Relaxed point defects in Sr10PbHfBi4O24 (P-1)

Each is one defect in a periodic cell, named by the atoms that it adds and removes. Nearby atoms may have rearranged, and its site needn't be the most stable one. Unless it was free, the lattice is the bulk crystal's, which may come from another functional.

Na in place of one Sr atom (Bi8Hf2NaO48Pb2Sr19, charge +1), loosely relaxed in r2SCAN:
80
Lattice="5.873 6.0159 -8.4052 5.8734 -6.0276 -8.4056 -11.9017 0.0004 0" pbc="T T T"
Bi 2.937 0.006 -16.674
O 8.099 -0.325 -14.878
Sr -0.109 0.046 -14.721
O 2.459 -0.275 -14.588
Sr 5.746 0.222 -14.576
O -1.474 1.778 -13.379
O 4.006 1.705 -12.988
O -1.173 -1.347 -12.918
O 4.502 -1.3 -12.944
Bi -0.008 -3.027 -12.587
Hf 2.919 -0.019 -12.571
Sr 8.807 0.088 -12.609
Bi 5.769 2.965 -12.571
Bi 5.79 -3.061 -12.546
Bi -0.057 2.979 -12.528
O 7.527 -1.953 -12.292
O 1.207 1.281 -12.255
O 1.691 -1.691 -12.183
O 6.722 1.178 -12.144
O 5.257 -2.831 -10.6
Sr 0.004 -0.34 -10.578
O 3.307 0.19 -10.553
O -0.764 3.28 -10.579
O 5.198 3.335 -10.638
Sr 2.871 -3.277 -10.455
Sr -3.154 -3.204 -10.5
O -0.604 -2.877 -10.494
Sr 2.842 2.792 -10.5
Sr 5.894 -0.395 -10.321
O -2.338 0.354 -10.349
Sr -3.291 2.755 -10.34
O 1.052 1.252 -8.969
O 1.517 4.353 -9.035
O 1.036 -4.813 -8.888
O 1.64 -1.705 -8.92
O -4.099 -1.682 -8.807
O -4.241 4.527 -8.817
O -4.655 1.172 -8.738
Na 5.71 -2.921 -8.463
Bi 2.791 -5.986 -8.42
Pb -0.038 -3.016 -8.367
Bi -2.976 -0.009 -8.408
Bi 2.816 0.063 -8.412
Pb -0.071 3 -8.401
Sr 5.797 3.019 -8.369
O -4.69 -4.661 -8.297
O 3.771 -4.188 -8.22
O 4.563 -1.002 -8.084
O 3.727 1.879 -8.056
O 4.531 5 -8.107
O -1.259 -1.261 -7.915
O -1.8 1.752 -7.885
O -1.306 4.719 -7.885
O -1.722 -4.323 -7.768
O -4.898 -3.928 -7.014
O 2.219 -0.242 -6.46
Sr 3.066 -2.677 -6.404
Sr -5.972 0.319 -6.38
O 0.51 -3.23 -6.255
Sr -2.905 -2.699 -6.318
O -3.449 -0.126 -6.253
O 0.426 2.798 -6.252
Sr -0.147 0.251 -6.214
Sr -2.909 3.231 -6.213
O -5.301 2.842 -6.143
Sr 2.944 3.279 -6.118
O -6.939 -1.401 -4.859
O -1.374 -1.279 -4.609
O -7.507 1.785 -4.587
O -1.839 1.669 -4.544
Sr -8.957 -0.065 -4.169
Hf -2.986 0.004 -4.213
O -4.201 -1.805 -3.975
O 1.664 -2.03 -3.823
O -4.635 1.232 -3.811
O 0.949 1.206 -3.774
Sr -5.935 -0.163 -2.16
O -2.63 0.052 -2.187
Sr -0.086 -0.22 -1.974
O -8.362 0.393 -1.845

Na in place of one Sr atom (Bi8Hf2NaO48Pb2Sr19, charge +3), loosely relaxed in r2SCAN:
80
Lattice="5.873 6.0159 -8.4052 5.8734 -6.0276 -8.4056 -11.9017 0.0004 0" pbc="T T T"
O 8.28 -0.213 -14.946
O 2.401 -0.212 -14.683
Sr -0.142 0.178 -14.591
Sr 5.84 0.149 -14.49
O 4.021 1.631 -13.025
O -1.733 1.899 -13.023
O -1.187 -1.343 -12.92
O 4.468 -1.401 -12.845
Sr 8.791 0.021 -12.61
Bi 5.751 2.92 -12.6
Hf 2.869 -0.009 -12.549
O 1.668 -1.702 -12.293
O 1.221 1.201 -12.187
O 6.746 1.167 -12.168
O 7.292 -1.839 -12.121
Sr -2.964 -3.083 -10.653
O 5.116 3.215 -10.679
Sr 2.652 -3.276 -10.594
O 3.311 0.104 -10.557
O -0.428 -2.891 -10.5
Sr 0.01 -0.329 -10.547
Sr -3.131 2.643 -10.546
Sr 2.771 2.69 -10.517
O -0.618 3.224 -10.546
O -2.362 0.183 -10.353
O 5.128 -2.955 -10.342
Sr 5.886 -0.342 -10.342
O 5.226 -4.117 -9.419
O 1.601 4.28 -8.969
O 1.236 -4.771 -8.949
O 1.058 1.147 -8.851
O -4.161 4.588 -8.936
O 1.739 -1.765 -8.824
O -4.63 1.095 -8.766
O -3.942 -1.866 -8.734
O 4.061 -4.077 -8.514
Bi -2.957 -0.076 -8.399
Bi 2.87 0.047 -8.381
Pb -0.061 2.924 -8.433
Sr 5.876 3.021 -8.448
Pb 0.01 -3.04 -8.343
Bi -2.753 5.936 -8.293
O 4.706 5.155 -8.191
Na -5.886 -2.593 -8.072
O 3.766 1.9 -8.117
O 4.633 -0.941 -8.036
O -1.194 -1.287 -7.933
O -1.787 1.699 -7.884
O -1.228 4.649 -7.785
O -1.653 -4.399 -7.706
O 2.308 -0.214 -6.407
O 0.566 -3.295 -6.26
Sr -2.949 -2.773 -6.315
Sr 3.075 -2.63 -6.298
O -3.44 -0.157 -6.265
Sr -0.088 0.202 -6.285
Sr -5.98 0.319 -6.308
O 0.491 2.799 -6.25
O -5.286 -3.434 -6.196
O -5.367 2.825 -6.197
Sr -2.959 3.164 -6.218
Sr 2.987 3.233 -6.222
O -6.925 -1.274 -4.624
O -1.335 -1.288 -4.634
O -1.803 1.66 -4.538
O -7.595 1.873 -4.532
Bi -5.881 -3.031 -4.264
Hf -2.994 -0.082 -4.252
Bi -0.111 2.916 -4.201
Bi -5.895 3.004 -4.231
Sr -8.95 -0.046 -4.099
O -4.151 -1.749 -3.873
O -4.616 1.24 -3.899
O 1.583 -1.98 -3.82
O 1.008 1.305 -3.635
Sr -5.841 -0.249 -2.259
Sr -0.066 -0.41 -2.194
O -2.601 0.076 -2.224
O -8.245 0.513 -1.807
Bi -3.028 -0.07 -0.134

Na in place of one Sr atom (Bi8Hf2NaO48Pb2Sr19, atomic moments summing to 0.9 μB), loosely relaxed in r2SCAN:
80
Lattice="5.873 6.0159 -8.4052 5.8734 -6.0276 -8.4056 -11.9017 0.0004 0" pbc="T T T"
Bi 8.689 -0.007 -16.8
O 8.127 -0.246 -14.833
Sr -0.186 0.215 -14.723
O 2.322 -0.245 -14.565
Sr 5.74 0.196 -14.603
O -1.725 1.952 -13.069
O 4.478 -1.271 -12.966
O 3.914 1.703 -13.028
O -1.169 -1.27 -12.907
Bi 0.007 -2.962 -12.666
Bi 5.772 -3.03 -12.564
Hf 2.814 0.003 -12.6
Sr 8.754 0.13 -12.561
Bi 5.605 2.925 -12.538
O 7.417 -1.837 -12.198
O 1.717 -1.738 -12.192
O 1.179 1.226 -12.158
O 6.597 1.16 -12.227
Sr -2.905 -3.062 -10.747
Na -2.682 2.578 -10.725
O 4.894 3.291 -10.674
O 5.138 -2.807 -10.633
O -0.473 3.202 -10.562
Sr 2.762 -3.292 -10.457
O -0.44 -2.809 -10.521
Sr 0.015 -0.287 -10.506
Sr 5.768 -0.336 -10.451
O 3.26 0.139 -10.524
Sr 2.615 2.715 -10.441
O -4.321 4.12 -10.381
O -2.359 0.246 -10.314
O 1.553 4.334 -8.865
O 1.055 -4.797 -8.799
O 1.698 -1.754 -8.798
O 1.092 1.211 -8.772
O -4.947 -5.312 -8.652
O -3.825 -1.921 -8.73
O -4.836 0.867 -8.648
Sr -5.875 3.042 -8.619
Bi -2.939 -5.907 -8.378
Sr -5.921 -3.076 -8.438
Bi -2.997 -0.033 -8.389
Bi 2.872 0.025 -8.357
Pb -0.143 2.978 -8.393
Pb -0.059 -2.995 -8.33
O 3.885 -4.276 -8.119
O 4.558 -1.145 -8.036
O 3.962 1.763 -8.04
O 4.49 4.855 -8.035
O -1.168 -1.188 -7.92
O -1.437 4.613 -7.904
O -1.829 1.678 -7.788
O -1.709 -4.291 -7.689
Sr 3.075 -2.71 -6.389
O 2.315 -0.257 -6.376
Sr -6.046 0.373 -6.386
Sr -2.948 -2.671 -6.291
O -5.312 2.926 -6.254
Sr 3.021 3.33 -6.295
O -5.265 -3.339 -6.182
O -3.49 -0.154 -6.237
Sr -0.083 0.293 -6.227
O 0.439 2.87 -6.242
O 0.533 -3.131 -6.143
Sr -2.886 3.257 -6.142
O -6.885 -1.222 -4.616
O -1.339 -1.217 -4.624
O -7.567 1.923 -4.61
O -1.816 1.666 -4.533
Bi -5.877 -2.995 -4.257
Hf -3.03 -0.006 -4.227
Sr -8.904 -0.032 -4.061
O -4.125 -1.731 -3.856
O -4.645 1.288 -3.887
O 0.99 1.275 -3.806
O 1.522 -1.919 -3.464
Sr -5.82 -0.245 -2.198
Sr -0.193 -0.199 -2.175
O -2.702 0.152 -2.162
O -8.112 0.605 -1.883

Na in place of one Sr atom (Bi8Hf2NaO48Pb2Sr19, charge +2, atomic moments summing to 0.9 μB), loosely relaxed in r2SCAN:
80
Lattice="5.873 6.0159 -8.4052 5.8734 -6.0276 -8.4056 -11.9017 0.0004 0" pbc="T T T"
Bi 3.027 -0.031 -16.698
O 8.111 -0.381 -14.871
O 2.45 -0.211 -14.636
Sr -0.094 -0.051 -14.63
Sr 5.773 0.217 -14.561
O -1.429 1.786 -13.454
O 4.481 -1.3 -12.958
O 4.018 1.721 -12.963
O -1.196 -1.353 -12.877
Bi -0.008 -3.027 -12.583
Hf 2.932 -0.01 -12.572
Sr 8.812 0.112 -12.63
Bi 5.803 2.962 -12.569
Bi 5.791 -3.059 -12.54
Bi -0.068 2.992 -12.501
O 7.498 -1.916 -12.256
O 1.197 1.293 -12.328
O 1.671 -1.656 -12.202
O 6.711 1.157 -12.139
O 5.224 -2.845 -10.603
Sr -0.012 -0.33 -10.577
O 3.298 0.197 -10.568
O -0.812 3.253 -10.576
O 5.277 3.369 -10.637
Sr 2.835 -3.253 -10.461
Sr -3.098 -3.15 -10.522
O -0.565 -2.874 -10.484
Sr 2.89 2.81 -10.509
Sr 5.882 -0.4 -10.336
O -2.419 0.209 -10.332
Sr -3.306 2.698 -10.318
O 1.046 1.251 -8.983
O 1.53 4.333 -9.037
O 1.62 -1.676 -8.912
O 0.981 -4.861 -8.825
O -4.213 4.547 -8.812
O -4.679 1.129 -8.705
O -4.128 -1.781 -8.642
Na 5.551 -2.893 -8.484
Bi 2.786 -5.985 -8.402
O -4.739 -4.697 -8.43
Pb -0.036 -3.021 -8.365
Bi -2.997 -0.047 -8.36
Bi 2.812 0.085 -8.415
Pb -0.056 2.983 -8.398
Sr 5.802 3.036 -8.371
O 3.71 -4.161 -8.212
O 4.553 -0.971 -8.092
O 3.727 1.909 -8.096
O 4.572 5.059 -8.113
O -1.279 -1.285 -7.876
O -1.81 1.736 -7.905
O -1.264 4.696 -7.856
O -1.771 -4.307 -7.764
O -4.816 -3.923 -7.32
O 2.24 -0.177 -6.452
Sr 3.033 -2.641 -6.373
Sr -5.986 0.331 -6.389
O 0.484 -3.228 -6.26
Sr -2.845 -2.688 -6.241
O -3.455 -0.13 -6.225
Sr -0.137 0.25 -6.207
O 0.418 2.789 -6.24
Sr -2.907 3.228 -6.217
O -5.318 2.909 -6.146
Sr 2.925 3.225 -6.101
O -6.92 -1.385 -4.857
O -1.358 -1.271 -4.579
O -7.496 1.781 -4.576
O -1.826 1.664 -4.544
Hf -2.98 0.022 -4.199
Sr -8.948 -0.071 -4.144
O -4.201 -1.8 -3.95
O 1.766 -2.125 -3.908
O 0.97 1.221 -3.765
O -4.612 1.267 -3.808
Sr -5.889 -0.185 -2.187
O -2.658 0.062 -2.173
Sr -0.135 -0.167 -1.984
O -8.31 0.43 -1.846

Na in place of one Sr atom (Bi20Hf5NaO120Pb5Sr49, charge -1), relaxed in r2SCAN:
200
Lattice="11.9019 -6.0222 -0.0002 -5.8728 -12.0376 8.405 -6.0281 -12.049 -8.4058" pbc="T T T"
Pb -0.074 -15.055 -8.399
O 2.218 -18.341 -6.473
Sr 5.858 -17.64 -6.472
Sr 3.09 -14.749 -6.368
O 0.49 -15.246 -6.271
Sr -2.944 -14.781 -6.32
Sr -0.145 -17.796 -6.209
O -5.291 -15.364 -6.173
O 6.46 -15.193 -6.226
O -3.504 -12.189 -6.248
Sr -0.139 -11.779 -6.23
O 4.991 -19.282 -4.667
O -1.375 -19.331 -4.606
O -1.862 -16.368 -4.606
O -7.618 -16.121 -4.583
O 4.253 -16.097 -4.556
O -1.389 -13.297 -4.627
O 4.961 -13.243 -4.561
O -1.879 -10.332 -4.627
Sr 2.929 -24.088 -4.197
Bi -0.135 -21.119 -4.159
Hf -3.014 -18.068 -4.203
Sr 2.945 -18.07 -4.209
Bi -0.138 -15.071 -4.187
Bi -5.893 -15.017 -4.247
Bi 5.996 -15.011 -4.242
Hf -3.028 -12.035 -4.231
Sr 2.921 -12.049 -4.208
Bi -0.158 -9.055 -4.199
Hf -3.01 -6.02 -4.199
O 1.59 -20.015 -3.822
O -4.166 -19.769 -3.799
O -4.653 -16.806 -3.8
O 0.912 -16.819 -3.8
O 1.534 -13.936 -3.752
O -4.163 -13.746 -3.822
O 7.735 -13.737 -3.828
O -4.653 -10.754 -3.839
O 0.889 -10.804 -3.816
O 7.263 -10.78 -3.768
O 1.564 -7.952 -3.823
O 0.882 -22.877 -3.738
O -2.524 -23.949 -2.157
O -0.737 -20.771 -2.233
Sr -5.883 -18.341 -2.196
O -2.556 -17.896 -2.164
Sr 2.923 -15.353 -2.174
O -0.753 -14.804 -2.248
Sr -5.873 -12.293 -2.214
Sr 6.013 -12.307 -2.189
O -2.576 -11.867 -2.182
Sr 2.922 -9.339 -2.171
O -0.728 -8.795 -2.245
O -2.541 -5.863 -2.159
Sr -3.085 -21.356 -2.086
Sr 2.91 -21.393 -2.137
O -6.518 -20.891 -2.135
Sr -0.041 -18.338 -2.065
Sr -3.107 -15.323 -2.102
O 5.432 -14.859 -2.135
O -6.485 -14.832 -2.146
Sr -0.048 -12.332 -2.077
Sr -3.101 -9.291 -2.106
Sr 8.829 -9.289 -2.09
O 5.427 -8.831 -2.122
Sr -0.03 -6.331 -2.073
Sr -9.118 -21.388 -2.038
Sr 0.016 -24.521 -1.932
O -8.245 -17.797 -1.933
O 3.657 -17.791 -1.932
O 3.643 -11.768 -1.923
O 3.669 -5.749 -1.93
O -4.252 -19.766 -0.553
O -4.251 -13.733 -0.557
O -4.248 -25.799 -0.541
O -4.785 -22.851 -0.509
O -4.807 -16.823 -0.515
O 7.652 -13.739 -0.548
O -4.804 -10.801 -0.514
O 7.111 -10.801 -0.512
O 7.653 -7.725 -0.533
O 7.121 -4.765 -0.503
O 1.321 -5.003 -0.352
O 1.974 -25.855 -0.307
O -10.567 -22.984 -0.305
O 1.331 -23.029 -0.336
O 2.074 -19.888 -0.335
O 1.306 -17.043 -0.341
O 2.091 -13.881 -0.332
O 1.3 -11.037 -0.323
O 2.082 -7.848 -0.349
O 2.063 -1.808 -0.348
Na 0.001 -27.101 0.001
Bi -8.859 -24.111 0.017
Bi -3.041 -24.063 -0.017
Pb -5.954 -21.081 -0.006
Sr -0.005 -21.076 0.008
Bi -8.848 -18.102 0.015
Bi 3.053 -18.101 0.015
Bi -3.063 -18.025 -0.014
Pb 5.951 -15.054 0
Pb -5.952 -15.044 -0.009
Sr 0.001 -15.049 -0.005
Bi 3.053 -12.087 0.025
Bi -3.052 -12 -0.025
Bi 8.85 -12.009 -0.015
Sr 0 -9.038 0.005
Pb 5.953 -9.043 0.008
Bi 3.063 -6.063 0.015
Bi 8.848 -5.985 -0.016
Sr 0.006 -3.011 -0.009
O -1.973 -28.341 0.306
O -1.333 -25.19 0.305
O -2.081 -16.24 0.35
O -1.3 -13.05 0.324
O -2.091 -10.206 0.331
O 10.573 -7.08 0.334
O -1.306 -7.044 0.341
O -2.073 -4.2 0.335
O -2.06 -22.281 0.35
O -1.321 -19.085 0.353
O -7.115 -25.323 0.508
O -7.652 -22.376 0.541
O -7.12 -19.322 0.502
O 4.792 -19.308 0.511
O -7.652 -16.363 0.533
O 4.25 -16.37 0.548
O 4.804 -13.286 0.515
O 4.807 -7.265 0.515
O 4.252 -10.354 0.557
O 4.253 -4.322 0.554
O -3.644 -24.372 1.929
O -3.668 -18.339 1.931
O -3.642 -12.318 1.922
O 8.246 -12.319 1.932
Sr 0.071 -23.921 1.995
Sr -8.924 -20.827 2.031
O -5.404 -21.274 2.121
Sr 3.075 -20.82 2.09
Sr 0.031 -17.757 2.072
O -5.426 -15.257 2.121
O 6.469 -15.249 2.135
Sr 3.101 -14.796 2.106
Sr 0.048 -11.755 2.078
O 6.485 -9.256 2.147
Sr 3.108 -8.764 2.102
Sr 8.992 -8.717 2.137
Sr 0.042 -5.749 2.065
O 2.586 -24.233 2.174
O 0.707 -21.409 2.247
Sr -2.91 -20.773 2.155
O 2.542 -18.224 2.159
Sr -6.039 -17.794 2.182
Sr 5.89 -17.802 2.188
O 0.728 -15.293 2.246
Sr -2.922 -14.748 2.171
O 2.576 -12.22 2.182
Sr 5.874 -11.794 2.214
O 0.754 -9.283 2.249
Sr -2.924 -8.735 2.174
O 2.557 -6.192 2.164
O -7.241 -19.309 3.812
O -0.903 -19.312 3.785
O 4.64 -19.329 3.768
O 4.168 -16.373 3.828
O -7.731 -16.349 3.822
O -1.563 -16.136 3.824
O -0.888 -13.284 3.817
O 4.654 -13.334 3.839
O 4.163 -10.342 3.822
O -1.534 -10.152 3.751
O -0.912 -7.268 3.8
O -1.627 -22.119 3.884
Bi 0.135 -21.07 4.181
Sr -2.936 -18.063 4.203
Hf 3.01 -18.067 4.199
Bi -6.006 -15.055 4.223
Bi 5.906 -15.099 4.244
Bi 0.159 -15.032 4.2
Hf 3.029 -12.053 4.232
Sr -2.921 -12.038 4.208
Bi 0.139 -9.017 4.187
O -4.244 -14.007 4.52
O 1.86 -19.776 4.583
O -4.969 -16.813 4.62
O 1.369 -16.817 4.593
O 7.649 -14.013 4.556
O 1.88 -13.756 4.628
O -4.961 -10.845 4.561
O 1.39 -10.79 4.628
Sr 0.167 -18.332 6.223
O 3.445 -17.914 6.231
Sr -2.963 -15.352 6.25
O 5.441 -14.917 6.227
O -6.578 -14.716 6.157
Sr 0.14 -12.309 6.23
O -0.469 -14.851 6.285
Sr 3.051 -15.299 6.375
Sr -5.943 -12.205 6.41
O -2.228 -11.754 6.477
